Relaxed structures from a DFT study of ClF3 adsorbed on amorphous Si3N4 with 4.3 NH2 and 4.3 NH per nm²

They can include metastable forms and reference structures, such as a clean host or a free molecule. Learned potentials proposed many of the starting structures, and made any amorphous part.

A slab (ClF3H28N46Si31), relaxed in r2SCAN+rVV10 with the first 39 atoms held:
109
Lattice="10.7284 0 0 0.5929 10.8538 0 0 0 30" pbc="T T F"
H 2.188 4.547 5
H 5.754 2.33 5.18
H 10.494 4.261 5.169
H 3.997 7.335 5.398
H 6.981 8.052 5.417
H 3.483 2.948 5.589
H 6.258 10.457 5.727
H 5.228 4.859 5.786
Si 1.007 4.577 5.898
H 1.956 8.568 6.009
H 10.335 1.802 6.179
N 3.734 6.919 6.282
Si 5.192 1.868 6.478
N 3.711 2.662 6.536
N 8.811 6.255 6.483
H 2.967 10.382 6.474
N 5.474 0.144 6.553
H 8.732 0.884 6.606
H 11.187 8.916 6.608
N 0.959 6.191 6.706
Si 7.428 7.49 6.714
N 8.138 0.096 6.828
Si 4.791 5.75 6.882
Si 2.231 7.385 6.867
N 10.335 8.554 7.019
N 1.193 3.546 7.276
Si 10.277 6.88 7.401
N 3.258 10.443 7.433
Si 10.619 2.415 7.501
N 6.178 6.616 7.522
Si 6.697 0.455 7.707
N 6.376 2.136 7.84
Si 2.889 3.427 7.774
Si 9.291 9.658 7.783
Si 8.696 4.95 7.914
N 7.897 8.588 7.904
N 9.094 3.269 7.985
N 3.942 4.813 8.137
N 2.371 7.853 8.543
Si 2.257 0.793 8.617
N 0.536 1.138 8.562
Si 3.488 9.264 8.632
Si 7.493 3.032 8.842
N 9.809 5.956 8.791
N 7.275 4.744 8.891
N 3.073 2.263 8.999
N 4.979 8.633 9.005
Si 6.638 8.917 9.043
Si 6.426 6.206 9.213
N 7.101 10.531 9.342
N 9.64 10.517 9.319
Si 3.933 5.099 9.82
N 3.419 10.56 9.809
Si 10.52 0.266 9.901
Si 1.962 7.086 10.099
N 7.043 7.589 10.098
N 5.009 6.297 10.22
N 2.306 5.355 10.278
N 7.782 2.47 10.466
Si 10.028 5.757 10.458
Si 8.417 10.331 10.515
Si 3.673 2.45 10.613
N 4.651 3.795 10.592
Si 4.695 7.946 10.623
N 0.955 9.677 10.614
N 11.113 7.053 10.774
N 10.529 4.123 10.862
N 3.024 8.004 11.139
N 4.739 1.264 11.235
N 10.487 1.362 11.267
Si 9.412 2.759 11.299
Si 1.466 4.237 11.315
Si 4.371 10.707 11.266
Si 10.625 8.58 11.436
N 8.949 8.856 11.386
H 5.039 4.059 11.493
N 8.727 6.025 11.526
Si 6.443 1.778 11.556
N 2.238 2.717 11.579
Si 7.898 7.502 11.562
N 5.255 9.28 11.592
Si 2.138 9.377 11.843
N 7.376 0.387 11.893
Si 1.272 1.417 12.236
H 8.58 5.312 12.235
N 2.932 10.845 12.313
H 5.743 9.115 12.467
H 7.885 10.695 12.738
N 6.182 2.825 12.873
N 8.983 3.208 12.914
N 1.559 5.042 12.95
F 4.317 5.756 12.896
H 1.425 6.051 12.895
N 0.854 8.825 12.88
N 6.983 7.604 13.025
H 6.78 3.584 13.154
H 6.269 6.9 13.189
H 8.364 2.557 13.383
H 5.341 2.77 13.424
H 9.837 3.224 13.469
H 0.938 4.648 13.654
H 0.926 8.246 13.702
N 0.777 1.938 13.797
H 7.529 7.712 13.87
Cl 3.351 4.812 14.09
H 0.132 1.32 14.274
H 1.519 2.203 14.436
F 4.813 4.576 15.073
F 2.367 3.889 15.278

A slab (ClF3H28N46Si31), relaxed in r2SCAN+rVV10 with the first 39 atoms held:
109
Lattice="10.7284 0 0 0.5929 10.8538 0 0 0 30" pbc="T T F"
H 2.188 4.547 5
H 5.754 2.33 5.18
H 10.494 4.261 5.169
H 3.997 7.335 5.398
H 6.981 8.052 5.417
H 3.483 2.948 5.589
H 6.258 10.457 5.727
H 5.228 4.859 5.786
Si 1.007 4.577 5.898
H 1.956 8.568 6.009
H 10.335 1.802 6.179
N 3.734 6.919 6.282
Si 5.192 1.868 6.478
N 3.711 2.662 6.536
N 8.811 6.255 6.483
H 2.967 10.382 6.474
N 5.474 0.144 6.553
H 8.732 0.884 6.606
H 11.187 8.916 6.608
N 0.959 6.191 6.706
Si 7.428 7.49 6.714
N 8.138 0.096 6.828
Si 4.791 5.75 6.882
Si 2.231 7.385 6.867
N 10.335 8.554 7.019
N 1.193 3.546 7.276
Si 10.277 6.88 7.401
N 3.258 10.443 7.433
Si 10.619 2.415 7.501
N 6.178 6.616 7.522
Si 6.697 0.455 7.707
N 6.376 2.136 7.84
Si 2.889 3.427 7.774
Si 9.291 9.658 7.783
Si 8.696 4.95 7.914
N 7.897 8.588 7.904
N 9.094 3.269 7.985
N 3.942 4.813 8.137
N 2.371 7.853 8.543
Si 2.26 0.792 8.614
N 0.539 1.139 8.562
Si 3.489 9.262 8.632
Si 7.493 3.031 8.841
N 9.807 5.96 8.788
N 7.278 4.744 8.894
N 3.074 2.261 8.994
N 4.982 8.628 9.002
Si 6.641 8.918 9.045
Si 6.427 6.206 9.217
N 7.105 10.531 9.343
N 9.645 10.521 9.316
Si 3.941 5.093 9.822
N 3.428 10.562 9.806
Si 10.528 0.262 9.898
Si 1.968 7.087 10.112
N 7.039 7.59 10.105
N 5.014 6.29 10.239
N 2.319 5.354 10.306
N 7.791 2.463 10.46
Si 10.029 5.762 10.451
Si 8.425 10.33 10.514
Si 3.682 2.447 10.602
N 4.684 3.776 10.555
Si 4.705 7.948 10.622
N 0.968 9.678 10.605
N 10.525 4.119 10.83
N 0.389 7.05 10.779
N 3.037 8.007 11.142
N 4.745 1.264 11.233
N 10.497 1.366 11.266
Si 9.42 2.76 11.28
Si 1.459 4.231 11.312
Si 4.379 10.706 11.262
Si 10.639 8.583 11.442
N 8.96 8.856 11.375
H 5.039 4.057 11.463
N 8.737 6.032 11.532
Si 6.449 1.772 11.553
N 2.25 2.718 11.574
Si 7.905 7.511 11.567
N 5.265 9.283 11.589
N 7.389 0.388 11.894
Si 2.139 9.376 11.852
Si 1.284 1.409 12.22
H 8.552 5.301 12.212
N 2.942 10.848 12.31
H 5.749 9.124 12.467
H 7.881 10.689 12.733
N 6.207 2.798 12.896
N 8.989 3.215 12.895
N 0.859 8.833 12.88
N 1.368 4.903 13.008
F 4.174 5.057 13.021
N 7.012 7.642 13.037
H 6.786 3.6 13.086
H 0.651 5.615 13.135
H 5.28 2.906 13.275
H 6.258 6.998 13.255
H 8.401 2.561 13.399
H 9.814 3.372 13.463
H 1.185 4.133 13.659
H 0.968 8.209 13.669
N 0.824 1.896 13.824
Cl 2.913 5.966 13.938
H 7.558 7.798 13.873
H 10.743 1.398 14.178
H 1.577 1.744 14.488
F 4.192 6.955 14.705
F 1.593 6.787 14.868

A slab (ClF3H28N46Si31), relaxed in r2SCAN+rVV10 with the first 39 atoms held:
109
Lattice="10.7284 0 0 0.5929 10.8538 0 0 0 30" pbc="T T F"
H 2.188 4.547 5
H 5.754 2.33 5.18
H 10.494 4.261 5.169
H 3.997 7.335 5.398
H 6.981 8.052 5.417
H 3.483 2.948 5.589
H 6.258 10.457 5.727
H 5.228 4.859 5.786
Si 1.007 4.577 5.898
H 1.956 8.568 6.009
H 10.335 1.802 6.179
N 3.734 6.919 6.282
Si 5.192 1.868 6.478
N 3.711 2.662 6.536
N 8.811 6.255 6.483
H 2.967 10.382 6.474
N 5.474 0.144 6.553
H 8.732 0.884 6.606
H 11.187 8.916 6.608
N 0.959 6.191 6.706
Si 7.428 7.49 6.714
N 8.138 0.096 6.828
Si 4.791 5.75 6.882
Si 2.231 7.385 6.867
N 10.335 8.554 7.019
N 1.193 3.546 7.276
Si 10.277 6.88 7.401
N 3.258 10.443 7.433
Si 10.619 2.415 7.501
N 6.178 6.616 7.522
Si 6.697 0.455 7.707
N 6.376 2.136 7.84
Si 2.889 3.427 7.774
Si 9.291 9.658 7.783
Si 8.696 4.95 7.914
N 7.897 8.588 7.904
N 9.094 3.269 7.985
N 3.942 4.813 8.137
N 2.371 7.853 8.543
N 5.143 8.709 8.496
Si 3.56 9.169 8.549
Si 2.293 0.768 8.602
N 0.574 1.137 8.574
Si 7.479 3.044 8.837
N 9.789 5.97 8.78
N 7.236 4.767 8.855
N 3.09 2.247 9.009
Si 6.678 8.903 9.061
Si 6.393 6.242 9.268
N 9.683 10.531 9.299
N 7.121 10.532 9.357
N 3.592 10.447 9.737
Si 3.886 5.137 9.809
Si 10.557 0.28 9.922
N 4.904 6.42 10.134
Si 1.952 7.111 10.121
N 7.076 7.575 10.114
N 2.269 5.379 10.261
Si 10.018 5.791 10.445
N 7.773 2.504 10.459
Si 8.453 10.368 10.502
Si 3.658 2.478 10.641
N 4.622 3.847 10.609
N 11.082 7.119 10.721
N 1.041 9.745 10.702
N 10.513 4.162 10.805
N 4.753 1.264 11.223
N 10.464 1.416 11.243
Si 4.43 10.658 11.222
Si 9.422 2.831 11.281
N 2.917 7.962 11.269
N 8.979 8.905 11.283
Si 1.428 4.314 11.402
Si 4.56 7.607 11.381
Si 10.646 8.65 11.402
Si 6.458 1.798 11.548
H 5.066 4.073 11.496
N 8.711 6.045 11.522
N 2.228 2.775 11.597
Si 7.963 7.561 11.56
N 5.237 9.2 11.593
N 7.396 0.412 11.886
N 2.318 0.064 12.085
Si 1.254 1.462 12.177
Si 2.19 9.291 12.212
H 8.663 5.402 12.305
H 5.989 9.214 12.284
F 4.925 6.774 12.706
H 7.949 10.729 12.74
N 6.198 2.894 12.826
N 9.039 3.268 12.915
N 0.658 8.897 12.931
N 1.331 4.962 12.991
H 1.082 5.938 13.08
N 7.301 7.92 13.114
H 6.948 3.48 13.167
H 9.886 3.607 13.369
H 8.692 2.505 13.484
H 5.451 2.748 13.485
H 2.11 4.779 13.609
H 6.662 7.307 13.596
F 3.097 8.978 13.625
H 7.994 8.291 13.748
N 0.804 1.718 13.808
H 0.622 8.34 13.773
H 0.19 1.022 14.212
H 1.538 1.946 14.463
Cl 2.73 7.252 15.08
F 2.437 5.966 16.112

A slab (ClF3H28N46Si31), relaxed in r2SCAN+rVV10 with the first 39 atoms held:
109
Lattice="10.7284 0 0 0.5929 10.8538 0 0 0 30" pbc="T T F"
H 2.188 4.547 5
H 5.754 2.33 5.18
H 10.494 4.261 5.169
H 3.997 7.335 5.398
H 6.981 8.052 5.417
H 3.483 2.948 5.589
H 6.258 10.457 5.727
H 5.228 4.859 5.786
Si 1.007 4.577 5.898
H 1.956 8.568 6.009
H 10.335 1.802 6.179
N 3.734 6.919 6.282
Si 5.192 1.868 6.478
N 3.711 2.662 6.536
N 8.811 6.255 6.483
H 2.967 10.382 6.474
N 5.474 0.144 6.553
H 8.732 0.884 6.606
H 11.187 8.916 6.608
N 0.959 6.191 6.706
Si 7.428 7.49 6.714
N 8.138 0.096 6.828
Si 4.791 5.75 6.882
Si 2.231 7.385 6.867
N 10.335 8.554 7.019
N 1.193 3.546 7.276
Si 10.277 6.88 7.401
N 3.258 10.443 7.433
Si 10.619 2.415 7.501
N 6.178 6.616 7.522
Si 6.697 0.455 7.707
N 6.376 2.136 7.84
Si 2.889 3.427 7.774
Si 9.291 9.658 7.783
Si 8.696 4.95 7.914
N 7.897 8.588 7.904
N 9.094 3.269 7.985
N 3.942 4.813 8.137
N 2.371 7.853 8.543
N 5.139 8.7 8.447
Si 2.291 0.766 8.612
N 0.567 1.138 8.573
Si 3.555 9.188 8.563
Si 7.479 3.044 8.838
N 9.793 5.97 8.782
N 7.248 4.762 8.877
N 3.079 2.253 9.011
Si 6.669 8.896 9.05
Si 6.389 6.236 9.252
N 9.682 10.521 9.304
N 7.109 10.525 9.354
N 3.531 10.464 9.745
Si 3.877 5.132 9.808
Si 10.543 0.3 9.912
N 4.893 6.421 10.122
Si 1.95 7.102 10.123
N 7.06 7.574 10.115
N 2.256 5.37 10.261
Si 10.014 5.791 10.446
N 7.763 2.48 10.459
Si 8.439 10.365 10.5
Si 3.642 2.47 10.645
N 4.601 3.845 10.622
N 11.078 7.133 10.719
N 1.029 9.761 10.734
N 10.501 4.154 10.81
N 4.722 1.25 11.23
Si 4.373 10.652 11.22
N 10.45 1.403 11.252
Si 9.401 2.825 11.285
N 2.906 7.946 11.29
N 8.971 8.905 11.298
Si 1.419 4.293 11.404
Si 4.558 7.597 11.377
Si 10.632 8.642 11.43
Si 6.43 1.781 11.547
H 5.046 4.072 11.508
N 8.717 6.055 11.531
N 2.208 2.744 11.604
Si 7.949 7.561 11.56
N 5.206 9.199 11.582
N 7.374 0.399 11.889
N 2.298 0.026 12.176
Si 1.239 1.435 12.211
H 8.651 5.398 12.301
Si 2.227 9.243 12.298
H 5.972 9.231 12.256
F 4.921 6.76 12.702
H 7.898 10.702 12.732
N 6.176 2.876 12.827
N 9.012 3.269 12.913
N 0.662 8.884 12.948
N 1.339 4.954 12.988
H 1.142 5.942 13.077
N 7.279 7.922 13.111
H 6.91 3.482 13.162
H 9.862 3.582 13.379
H 8.63 2.519 13.477
H 5.409 2.752 13.467
H 2.091 4.72 13.621
H 6.633 7.314 13.59
H 7.97 8.29 13.749
F 3.108 8.88 13.688
N 0.739 1.737 13.82
H 0.564 8.394 13.824
H 10.778 1.091 14.181
H 1.472 1.851 14.506
Cl 2.688 7.157 15.17
F 2.357 5.896 16.212

A slab (H28N46Si31), relaxed in r2SCAN+rVV10 with the first 39 atoms held:
105
Lattice="10.7284 0 0 0.5929 10.8538 0 0 0 26" pbc="T T F"
H 2.188 4.547 5
H 5.754 2.33 5.18
H 10.494 4.261 5.169
H 3.997 7.335 5.398
H 6.981 8.052 5.417
H 3.483 2.948 5.589
H 6.258 10.457 5.727
H 5.228 4.859 5.786
Si 1.007 4.577 5.898
H 1.956 8.568 6.009
H 10.335 1.802 6.179
N 3.734 6.919 6.282
Si 5.192 1.868 6.478
N 3.711 2.662 6.536
N 8.811 6.255 6.483
H 2.967 10.382 6.474
N 5.474 0.144 6.553
H 8.732 0.884 6.606
H 11.187 8.916 6.608
N 0.959 6.191 6.706
Si 7.428 7.49 6.714
N 8.138 0.096 6.828
Si 4.791 5.75 6.882
Si 2.231 7.385 6.867
N 10.335 8.554 7.019
N 1.193 3.546 7.276
Si 10.277 6.88 7.401
N 3.258 10.443 7.433
Si 10.619 2.415 7.501
N 6.178 6.616 7.522
Si 6.697 0.455 7.707
N 6.376 2.136 7.84
Si 2.889 3.427 7.774
Si 9.291 9.658 7.783
Si 8.696 4.95 7.914
N 7.897 8.588 7.904
N 9.094 3.269 7.985
N 3.942 4.813 8.137
N 2.371 7.853 8.543
Si 2.26 0.795 8.617
N 0.538 1.134 8.559
Si 3.486 9.261 8.627
Si 7.498 3.029 8.837
N 9.799 5.965 8.785
N 7.273 4.739 8.89
N 3.068 2.265 9.005
N 4.98 8.624 8.998
Si 6.639 8.917 9.039
Si 6.424 6.198 9.215
N 7.101 10.531 9.344
N 9.645 10.518 9.316
Si 3.917 5.096 9.823
N 3.429 10.558 9.806
Si 10.525 0.267 9.897
Si 1.963 7.066 10.1
N 7.037 7.588 10.096
N 5.013 6.282 10.247
N 2.292 5.343 10.269
Si 10.037 5.743 10.444
N 7.791 2.458 10.457
Si 8.424 10.338 10.511
Si 3.646 2.45 10.633
N 4.625 3.793 10.603
Si 4.702 7.942 10.613
N 0.966 9.681 10.612
N 10.529 4.111 10.802
N 11.11 7.053 10.759
N 3.035 7.988 11.146
N 4.741 1.271 11.245
N 10.481 1.356 11.266
Si 9.441 2.777 11.272
Si 4.382 10.704 11.259
Si 1.449 4.26 11.395
Si 10.637 8.575 11.423
N 8.958 8.862 11.376
Si 6.453 1.777 11.537
H 5.098 4.015 11.474
N 8.722 6.017 11.503
Si 7.921 7.505 11.539
N 2.22 2.7 11.608
N 5.268 9.276 11.582
Si 2.147 9.365 11.839
N 7.385 0.391 11.9
Si 1.264 1.386 12.239
H 8.606 5.333 12.243
N 2.952 10.826 12.313
H 5.758 9.114 12.455
H 7.838 10.665 12.716
N 6.21 2.89 12.817
N 9.043 3.228 12.906
N 0.86 8.811 12.875
N 1.419 4.966 12.971
H 1.521 5.968 13.033
N 7.037 7.627 13.034
H 6.979 3.437 13.175
H 6.412 6.859 13.248
H 9.88 3.57 13.372
H 8.68 2.464 13.465
H 5.455 2.744 13.466
H 0.951 8.144 13.627
H 1.94 4.497 13.694
H 7.631 7.783 13.839
N 0.76 1.739 13.85
H 10.659 1.23 14.128
H 1.48 1.55 14.537
